Relaxed point defects in Y3Ge5 (Fdd2)

Each is one defect in a periodic cell, named by the atoms that it adds and removes. Nearby atoms may have rearranged, and its site needn't be the most stable one. Unless it was free, the lattice is the bulk crystal's, which may come from another functional.

One Y vacancy (Ge30Y17), relaxed in r2SCAN:
47
Lattice="-8.6553 0 6.8756 0 8.6732 -6.8756 -17.3106 17.3465 -13.7513" pbc="T T T"
Ge -16.994 20.397 -15.014
Ge -20.481 22.853 -15.001
Y -11.535 17.35 -13.693
Y -17.308 17.376 -13.717
Y -20.156 20.264 -13.611
Y -23.129 23.105 -13.629
Ge -17.381 20.214 -12.516
Ge -13.285 16.174 -11.56
Ge -15.62 18.541 -11.531
Ge -24.582 21.597 -11.048
Y -13.002 13.002 -10.262
Y -7.213 13.014 -10.257
Y -15.921 15.916 -10.165
Y -18.711 18.776 -10.181
Ge -18.724 15.85 -9.087
Ge -12.941 15.823 -9.071
Ge -21.879 18.891 -9.12
Ge -11.363 11.71 -8.076
Ge -5.481 11.851 -8.104
Ge -14.729 14.167 -8.118
Ge -17.313 17.338 -7.575
Ge -23.055 17.329 -7.523
Y -5.768 8.667 -6.827
Y -11.588 14.4 -6.753
Y -14.396 11.58 -6.722
Y -8.639 11.593 -6.73
Y -17.36 14.431 -6.725
Ge -11.601 11.468 -5.598
Ge -20.157 14.52 -5.643
Ge -14.413 14.524 -5.632
Ge -1.741 7.497 -4.7
Ge -7.468 7.612 -4.638
Ge -9.757 9.893 -4.625
Ge -18.768 13.034 -4.088
Ge -12.998 13.023 -4.143
Y -1.446 4.325 -3.388
Y -10.146 7.263 -3.298
Y -4.399 7.272 -3.305
Y -12.958 10.093 -3.284
Ge -7.18 7.226 -2.212
Ge -15.922 10.191 -2.187
Ge -10.14 10.188 -2.195
Ge -8.9 5.556 -1.228
Ge -11.544 8.667 -0.704
Ge -8.588 5.87 1.237
Ge -5.861 2.772 1.251
Ge -4.04 1.2 2.204

One Ge vacancy (Ge29Y18), relaxed in r2SCAN:
47
Lattice="-8.6553 0 6.8756 0 8.6732 -6.8756 -17.3106 17.3465 -13.7513" pbc="T T T"
Ge -17.014 20.505 -15.007
Ge -20.446 22.892 -15.015
Y -17.311 17.346 -13.675
Y -11.581 17.337 -13.713
Y -20.17 20.276 -13.651
Y -23.107 23.09 -13.651
Ge -17.393 20.164 -12.516
Ge -13.268 16.146 -11.561
Ge -15.637 18.595 -11.456
Ge -24.519 21.689 -10.985
Y -7.218 12.983 -10.265
Y -12.983 13.01 -10.243
Y -15.901 15.93 -10.196
Y -18.72 18.763 -10.196
Ge -12.907 15.849 -9.072
Ge -21.714 18.844 -9.072
Ge -18.636 15.934 -8.935
Ge -11.269 11.759 -8.08
Ge -5.52 11.801 -8.139
Ge -14.697 14.261 -8.08
Ge -23.104 17.347 -7.516
Y -5.729 8.683 -6.838
Y -14.394 11.602 -6.727
Y -8.589 11.635 -6.723
Y -17.377 14.384 -6.723
Ge -11.588 11.505 -5.601
Ge -20.157 14.517 -5.64
Ge -14.378 14.514 -5.601
Ge -7.527 7.529 -4.748
Ge -9.783 9.818 -4.748
Ge -1.674 7.424 -4.58
Ge -18.758 13.004 -4.109
Ge -12.983 13.01 -4.059
Y -1.437 4.364 -3.389
Y -10.144 7.249 -3.318
Y -4.372 7.264 -3.308
Y -12.938 10.082 -3.308
Ge -7.176 7.191 -2.226
Ge -10.134 10.155 -2.226
Ge -15.985 10.085 -2.06
Ge -8.952 5.515 -1.256
Ge -11.517 8.672 -0.64
Y -11.572 5.745 0.149
Ge -5.809 2.829 1.236
Ge -8.573 5.856 1.235
Ge -4.043 1.2 2.19
Y -7.166 1.424 3.558
